Relaxed structures from a DFT study of these cases:
- rutile TiO2 with 4 Sc for Ti and 2 O vacancies in 8 formula units; lowest arrangement found, stress-free
- anatase TiO2 with 4 Sc for Ti and 2 O vacancies in 8 formula units; lowest arrangement found, stress-free
- α-PbO2-type TiO2 with 4 Sc for Ti and 2 O vacancies in 8 formula units; lowest arrangement found, stress-free
- brookite TiO2 with 4 Sc for Ti and 2 O vacancies in 8 formula units; lowest arrangement found, stress-free

They can include metastable forms, forms that only their symmetry keeps from distorting, and reference structures, such as a clean host or a free molecule. Many lattices were held, and may come from another functional. Learned potentials proposed many of the starting structures, and made any amorphous part.

A crystal, started in the rutile structure (14 O, 4 Sc and 4 Ti atoms), loosely relaxed in PBEsol with the lattice free:
22
Lattice="4.1565 4.7745 -0.1527 4.397 -5.0154 -0.2049 -4.0465 0.0868 -6.1477" pbc="T T T"
O 2.979 -1.194 -6.348
O 2.165 1.531 -5.954
O 0.722 -1.017 -5.095
Sc 2.355 -2.521 -4.828
O 0.627 4.073 -4.653
O -0.248 1.556 -4.434
Ti 1.518 2.34 -4.403
O 1.259 -3.504 -3.459
O 2.877 3.236 -3.447
Sc 0.063 -0.045 -3.254
O 2.85 -1.372 -3.131
Ti 4.38 -0.32 -3.096
O 1.794 1.077 -3.038
O 5.281 -1.381 -1.97
Sc 2.045 -2.698 -1.813
O 3.537 -4.117 -1.738
Sc 2.674 2.275 -1.635
O 4.229 0.819 -1.459
O 0.661 -1.216 -1.384
Ti 5.418 -0.268 -0.332
Ti 0.15 0.034 -0.209
O 1.494 1.269 -0.112

A crystal, started in the rutile structure (14 O, 4 Sc and 4 Ti atoms), loosely relaxed in PBEsol with the lattice free:
22
Lattice="4.5627 4.5826 0.0439 4.7807 -4.8003 0.0607 -4.7394 0.1198 -6.3697" pbc="T T T"
O 1.291 -3.337 -6.22
O 3.243 -1.384 -6.229
Sc -0.595 -0.232 -6.148
O -2.046 -1.664 -6.025
Sc 2.28 -2.359 -4.685
O 0.732 -0.853 -4.691
O 3.803 0.699 -4.577
O -1.049 0.949 -4.596
Ti 2.66 2.046 -4.343
Ti -0.013 0.083 -3.298
O 1.301 1.489 -3.239
O 1.314 -3.334 -3.069
O 3.271 -1.392 -3.105
O 3.187 3.197 -3.068
Ti 4.479 0.041 -2.683
Sc 2.259 -2.262 -1.692
O 0.794 -0.758 -1.631
O 3.72 -3.78 -1.544
O 5.365 -0.94 -1.358
O 3.563 0.845 -1.384
Sc 2.089 2.445 -1.41
Ti 4.601 -4.646 -0.268

A crystal, started in the rutile structure (14 O, 4 Sc and 4 Ti atoms), loosely relaxed in PBEsol with the lattice free:
22
Lattice="4.6223 4.5906 -0.0662 4.8046 -4.7735 0.0972 -4.7335 0.1976 -6.3283" pbc="T T T"
O 1.302 -3.126 -6.183
O 3.3 -1.204 -6.174
Ti 0.235 0.604 -6.106
O 1.513 1.989 -6.011
O 0.898 -0.562 -4.863
O -1.017 1.085 -4.876
Sc 2.322 -2.197 -4.676
O 3.866 0.784 -4.544
Ti 2.433 1.849 -4.352
O 2.981 3.25 -3.359
Sc -0.226 0.102 -3.207
O 1.357 -3.252 -3.085
O 3.322 -1.297 -2.991
O 1.374 1.376 -3.006
Ti 4.52 0.139 -2.682
Sc 2.18 -2.244 -1.642
O 0.723 -0.797 -1.502
O 3.7 -3.687 -1.406
O 3.776 1.053 -1.35
Sc 2.144 2.526 -1.438
O 5.516 -0.72 -1.322
Ti 4.62 -4.571 -0.153

A crystal, started in the rutile structure (Sc2Ti2O7), loosely relaxed in PBEsol with the lattice free:
{"group": "Ima2", "cell": {"a": 6.38, "b": 6.854, "c": 12.454}, "sites": [["O", "4b", 0.25, 0.0529, 0.1318], ["O", "4b", 0.25, 0.0653, 0.3695], ["O", "4b", 0.25, 0.0661, 0.6339], ["O", "8c", 0.0456, 0.7367, 0.2641], ["O", "8c", 0.0597, 0.7398, 0.4879], ["Sc", "4b", 0.25, 0.2356, 0.5076], ["Sc", "4b", 0.25, 0.7385, 0.1254], ["Ti", "4b", 0.25, 0.2259, 0.236], ["Ti", "4b", 0.25, 0.6983, 0.8751]]}

A crystal, started in the rutile structure (Sc2Ti2O7), loosely relaxed in PBEsol with the lattice free:
{"group": "Imma", "cell": {"a": 6.272, "b": 12.576, "c": 6.914}, "sites": [["O", "4e", 0, 0.25, 0.6658], ["O", "8h", 0, 0.0037, 0.6889], ["O", "16j", 0.2088, 0.1301, 0.0227], ["Sc", "4a", 0, 0, 0], ["Sc", "4e", 0, 0.25, 0.9576], ["Ti", "8h", 0, 0.1133, 0.5289]]}

A crystal, started in the rutile structure (14 O, 4 Sc and 4 Ti atoms), loosely relaxed in PBEsol with the lattice free:
22
Lattice="4.6135 4.6694 0.0619 4.6844 -4.7404 0.0913 -4.7486 0.0547 -6.3574" pbc="T T T"
Ti -0.002 4.603 -6.02
O 0.894 -0.801 -4.905
O -0.848 0.986 -4.946
Sc 2.311 -2.366 -4.78
O 0.859 3.707 -4.759
O 3.655 0.733 -4.667
Sc 2.232 2.171 -4.422
Sc -0.056 -0.035 -3.388
O 1.216 -3.233 -3.211
O 3.108 3.242 -2.982
O 3.133 -1.656 -2.86
Sc 4.503 -0.143 -2.926
O 1.32 1.422 -2.891
Ti 1.748 -2.225 -1.841
O 0.732 -0.786 -1.549
Ti 2.243 2.404 -1.462
O 5.536 -0.981 -1.306
O 3.828 0.939 -1.31
O 1.337 1.369 -0.06
O 6.446 1.534 -0.127
O 3.249 3.33 -0.106
Ti 5.022 0.301 0.01

A crystal, started in the rutile structure (14 O, 4 Sc and 4 Ti atoms), relaxed in PBEsol with the lattice free:
22
Lattice="4.9848 4.3501 -0.1554 4.8118 -4.1925 0.1251 -4.8804 0.1032 -6.2792" pbc="T T T"
O 1.277 -2.612 -6.176
O -0.647 0.252 -5.219
O 1.349 3.779 -5.031
O 3.86 0.882 -4.88
Ti 2.505 2.194 -4.662
Sc 2.336 -3.065 -4.632
O 1.418 1.539 -3.438
O 3.369 3.223 -3.368
O 3.489 -1.912 -3.291
Sc 4.785 -0.275 -3.253
Sc -0.154 0.291 -3.059
O 1.165 -2.901 -2.913
Ti 2.231 -2.041 -1.806
O 3.603 0.615 -1.837
O 1.079 -0.591 -1.672
Sc 2.482 2.332 -1.59
O 5.739 -0.572 -1.474
O 3.767 -3.291 -1.214
Ti 4.911 0.81 -0.487
O 4.065 2.628 -0.312
O 6.627 1.651 -0.207
Ti 4.817 -4.127 0.056

A crystal, started in the rutile structure (14 O, 4 Sc and 4 Ti atoms), relaxed in r2SCAN+rVV10 with the lattice free:
22
Lattice="4.9346 4.2014 -0.1238 4.8467 -4.1442 0.1194 -4.8909 0.1199 -6.3503" pbc="T T T"
O 1.204 -2.508 -6.231
O -0.707 0.107 -5.269
O 1.337 3.707 -5.05
O 3.829 0.796 -4.914
Sc 2.393 -2.894 -4.75
Ti 2.489 2.124 -4.721
O 1.42 1.404 -3.524
O 3.574 -1.922 -3.327
Sc 4.814 -0.264 -3.289
O 3.34 3.029 -3.311
Sc -0.19 0.25 -3.083
O 1.21 -2.731 -3.01
Ti 2.283 -1.957 -1.82
O 3.546 0.42 -1.775
O 1.042 -0.568 -1.626
Sc 2.434 2.187 -1.618
O 5.784 -0.6 -1.533
O 3.765 -3.263 -1.223
Ti 4.889 0.672 -0.446
O 6.586 1.563 -0.197
O 3.957 2.436 -0.209
Ti 4.838 -4.063 0.054

A crystal, started in the rutile structure (14 O, 4 Sc and 4 Ti atoms), relaxed in r2SCAN+rVV10 with the lattice free:
22
Lattice="4.9211 3.4791 0.0019 4.9514 -3.5357 0.0391 -4.975 -0.0197 -6.789" pbc="T T T"
O 1.323 0.758 -6.007
O -1.157 -0.421 -5.528
Sc 2.528 -2.081 -5.374
O 3.676 0.254 -5.334
O 1.256 3.244 -5.312
Ti 2.472 1.757 -4.882
O 1.298 -1.497 -3.848
O 3.694 -1.93 -3.73
Sc 4.902 -0.071 -3.55
O 1.249 1.557 -3.4
Sc -0.075 -0.048 -3.308
O 3.678 1.752 -3.264
Ti 2.412 -1.756 -2.261
O 6.14 0.284 -1.866
O 3.651 -0.35 -1.713
Sc 2.412 1.387 -1.72
O 1.179 -0.427 -1.528
O 3.742 -2.977 -1.427
Ti 5.056 0.004 -0.218
O 3.943 1.738 -0.217
O 5.915 -1.764 -0.113
Ti 9.747 -0.021 -0.06

A crystal, started in the rutile structure (Sc2Ti2O7), relaxed in LDA with the lattice free:
{"group": "Fmm2", "cell": {"a": 9.778, "b": 13.273, "c": 6.975}, "sites": [["O", "8d", 0.1528, 0, 0.5108], ["O", "16e", 0.1248, 0.2286, 0.5076], ["O", "16e", 0.1255, 0.1107, 0.8116], ["O", "16e", 0.129, 0.108, 0.191], ["Sc", "8b", 0.25, 0.25, 0.2568], ["Sc", "8c", 0, 0.1125, 0.5633], ["Ti", "8c", 0, 0.157, 0.0066], ["Ti", "8d", 0.2372, 0, 0.2577]]}

A crystal, started in the columbite structure (14 O, 4 Sc and 4 Ti atoms), loosely relaxed in PBEsol with the lattice free:
22
Lattice="-0.4514 0.3258 5.1624 4.9308 5.3674 -0.0541 -4.658 5.1408 0.7829" pbc="T T T"
O -1.28 2.131 0.329
O 3.733 4.611 0.768
O -3.549 5.284 0.996
Sc -2.181 3.739 1.186
Ti 0.476 6.275 1.205
Sc -0.258 0.966 1.549
Sc 2.397 3.374 1.726
O -1.119 6.952 1.711
O 1.513 7.61 2.014
O 0.886 4.885 2.319
O 1.198 1.91 2.503
O -1.415 3.621 3.07
O 3.549 6.086 3.259
Ti 2.148 7.63 3.879
Ti -0.097 4.595 3.999
O -1.447 8.428 4.369
O 1.132 9.047 4.483
O 0.892 6.347 4.635
O 0.823 3.487 5.032
Sc -2.779 6.958 5.123
Ti -0.553 9.872 5.089
O -1.35 5.359 5.209

A crystal, started in the columbite structure (14 O, 4 Sc and 4 Ti atoms), loosely relaxed in PBEsol with the lattice free:
22
Lattice="0.0713 0.1525 5.1017 5.2862 5.5099 0.2365 -4.5625 4.9103 0.1045" pbc="T T T"
O 4.313 4.997 0.521
O -0.76 6.935 0.879
Sc -2.583 3.545 1.004
Sc 0.073 1.171 1.407
Sc 2.862 3.863 1.476
O 1.252 4.935 2.076
Ti 0.343 6.534 2.237
O -1.048 3.004 2.321
O 1.915 7.494 2.318
O -3.596 4.556 2.519
O 1.54 2.291 2.691
O 3.944 5.957 3.13
O -0.532 8.152 3.259
Sc 0.383 3.813 3.605
O -0.587 5.635 3.645
Ti 3.249 7.519 3.749
Ti 0.512 9.462 4.079
Ti -1.947 6.81 4.329
O 1.816 8.272 4.81
O -0.908 2.656 4.899
O 1.856 3.487 4.951
O -2.96 5.561 5.21

A crystal, started in the columbite structure (14 O, 4 Sc and 4 Ti atoms), loosely relaxed in PBEsol with the lattice free:
22
Lattice="-0.4923 -0.3649 5.1597 4.5922 5.1396 -0.8649 -4.9095 5.4065 0.0497" pbc="T T T"
O -1.441 6.959 -0.185
O 3.61 4.493 -0.087
Sc 2.134 3.066 0.526
Ti -0.168 6.015 0.739
O -1.606 2.397 0.974
O 1.152 1.486 1.266
O 0.757 4.357 1.414
O 0.763 7.143 1.761
Sc -0.593 0.905 1.947
Sc -2.981 3.748 1.873
O -1.471 5.264 1.989
O -1.701 8.318 2.423
O 3.032 5.718 2.902
Ti -0.055 4.087 3.077
O -4.112 5.05 3.128
Sc -2.683 6.608 3.063
Ti -0.853 9.452 3.486
O -1.739 3.303 3.597
Ti 1.892 7.061 3.559
O 0.83 2.628 3.762
O 0.403 5.425 4.22
O 0.517 8.38 4.253

A crystal, started in the columbite structure (Sc2Ti2O7), relaxed in PBEsol with the lattice free:
{"group": "P-1", "cell": {"a": 5.206, "b": 6.975, "c": 7.299, "alpha": 95.12, "beta": 91.94, "gamma": 102.99}, "sites": [["O", "2i", 0.0541, 0.9288, 0.8258], ["O", "2i", 0.075, 0.3519, 0.8823], ["O", "2i", 0.1532, 0.2125, 0.5692], ["O", "2i", 0.214, 0.4571, 0.2779], ["O", "2i", 0.2917, 0.6768, 0.6121], ["O", "2i", 0.4058, 0.897, 0.3044], ["O", "2i", 0.4695, 0.2204, 0.0449], ["Sc", "2i", 0.1465, 0.6637, 0.8796], ["Sc", "2i", 0.3209, 0.1966, 0.3153], ["Ti", "2i", 0.1555, 0.6934, 0.3792], ["Ti", "2i", 0.2805, 0.1594, 0.8177]]}

A crystal, started in the columbite structure (Sc2Ti2O7), loosely relaxed in r2SCAN+rVV10 with the lattice free:
{"group": "P-1", "cell": {"a": 5.123, "b": 6.743, "c": 7.51, "alpha": 84.24, "beta": 89.67, "gamma": 68.25}, "sites": [["O", "2i", 0.0188, 0.5888, 0.3154], ["O", "2i", 0.071, 0.1421, 0.3871], ["O", "2i", 0.2314, 0.8734, 0.1293], ["O", "2i", 0.2333, 0.2823, 0.0383], ["O", "2i", 0.2948, 0.0036, 0.7512], ["O", "2i", 0.3959, 0.5495, 0.8087], ["O", "2i", 0.4611, 0.7288, 0.4411], ["Sc", "2i", 0.0959, 0.8027, 0.8962], ["Sc", "2i", 0.365, 0.2892, 0.3121], ["Ti", "2i", 0.0813, 0.8235, 0.3817], ["Ti", "2i", 0.3634, 0.2815, 0.808]]}

A crystal, started in the columbite structure (Sc2Ti2O7), loosely relaxed in LDA with the lattice free:
{"group": "P-1", "cell": {"a": 5.073, "b": 6.668, "c": 7.438, "alpha": 84.07, "beta": 89.68, "gamma": 68.21}, "sites": [["O", "2i", 0.019, 0.5882, 0.3148], ["O", "2i", 0.0691, 0.1424, 0.3862], ["O", "2i", 0.2306, 0.8758, 0.1294], ["O", "2i", 0.2337, 0.2823, 0.0392], ["O", "2i", 0.2956, 0.0029, 0.7519], ["O", "2i", 0.3983, 0.5489, 0.808], ["O", "2i", 0.4628, 0.7299, 0.4412], ["Sc", "2i", 0.0977, 0.8015, 0.8971], ["Sc", "2i", 0.3638, 0.2889, 0.3114], ["Ti", "2i", 0.0817, 0.8244, 0.3814], ["Ti", "2i", 0.3631, 0.2802, 0.8073]]}

A crystal, started in the brookite structure (14 O, 4 Sc and 4 Ti atoms), loosely relaxed in PBEsol with the lattice free:
22
Lattice="-0.2442 -0.2603 5.2686 -0.0469 5.1254 -0.2759 -10.2196 0.0783 0.4372" pbc="T T T"
O -7.22 4.253 0.288
Sc -1.638 4.352 0.613
Ti -3.533 1.81 0.827
O -8.364 1.305 1.261
O -0.322 3.198 1.68
O -4.853 0.881 2.088
O -3.034 3.372 2.104
O -2.345 0.798 2.177
Sc -6.772 0.141 2.261
Ti -8.997 2.392 2.556
Ti -3.858 4.871 2.873
O -8.1 3.966 3.064
O -5.533 4.01 3.141
Sc -1.444 2.459 3.284
O -7.419 1.495 3.704
O -9.981 1.451 3.799
Ti -6.557 3.014 4.333
O -0.577 4.107 4.375
Sc -9.009 -0.009 4.833
O -3.414 0.02 4.93
O -2.564 2.432 4.973
O -5.269 2.257 5.342

A crystal, started in the brookite structure (14 O, 4 Sc and 4 Ti atoms), relaxed in PBEsol with the lattice free:
22
Lattice="-0.0438 0.3186 5.2743 0.2867 5.0966 0.3395 -10.2022 -0.484 0.0776" pbc="T T T"
O -7.257 0.608 0.295
O -9.853 0.46 0.393
Ti -3.476 2.489 0.629
Sc -0.961 4.833 0.903
O -5.178 3.242 1.034
O -7.71 3.088 1.078
Ti -8.969 1.68 1.448
O -0.143 3.088 2.073
Sc -6.38 4.461 2.206
O -2.99 2.268 2.379
O -5.013 0.252 2.59
O -8.305 0.617 2.748
O -1.937 4.908 2.709
Ti -3.527 0.713 3.401
Sc -1.369 3.215 3.67
O -6.959 3.411 3.844
O -4.673 1.72 4.786
O 0.078 4.104 4.755
Sc -8.422 4.703 4.81
O -2.222 1.707 4.894
O -2.721 4.282 5.104
Ti -6.333 2.468 5.217

A crystal, started in the brookite structure (14 O, 4 Sc and 4 Ti atoms), loosely relaxed in r2SCAN+rVV10 with the lattice free:
22
Lattice="-0.0582 0.3275 5.2649 0.2911 5.0921 0.347 -10.2239 -0.493 0.1048" pbc="T T T"
O -7.269 0.594 0.276
O -9.88 0.465 0.378
Ti -3.489 2.484 0.663
Sc -0.955 4.829 0.937
O -5.191 3.239 1.04
O -7.722 3.077 1.089
Ti -9.015 1.698 1.436
O -0.156 3.079 2.093
Sc -6.393 4.457 2.213
O -3.009 2.287 2.418
O -5.02 0.258 2.586
O -8.34 0.615 2.725
O -1.915 4.928 2.754
Ti -3.546 0.715 3.423
Sc -1.37 3.2 3.701
O -6.986 3.399 3.842
O -4.694 1.712 4.803
O 0.089 4.073 4.79
Sc -8.449 4.707 4.804
O -2.247 1.708 4.926
O -2.732 4.279 5.133
Ti -6.358 2.461 5.215

A crystal, started in the brookite structure (14 O, 4 Sc and 4 Ti atoms), loosely relaxed in LDA with the lattice free:
22
Lattice="-0.0879 0.3428 5.1845 0.3076 5.0371 0.3585 -10.1078 -0.531 0.163" pbc="T T T"
O -9.816 0.431 0.34
O -7.234 0.59 0.263
Ti -3.443 2.428 0.715
Sc -0.914 4.739 0.984
O -7.605 3.041 1.12
O -5.106 3.226 1.051
Ti -8.945 1.688 1.367
O -0.153 3.039 2.109
Sc -6.327 4.43 2.205
O -2.958 2.248 2.455
O -4.977 0.271 2.566
O -8.287 0.578 2.658
O -1.862 4.854 2.783
Ti -3.514 0.687 3.435
Sc -1.347 3.125 3.713
O -6.908 3.381 3.812
O -4.675 1.662 4.795
O 0.132 3.966 4.805
Sc -8.361 4.661 4.753
O -2.269 1.669 4.909
O -2.675 4.216 5.114
Ti -6.309 2.451 5.179
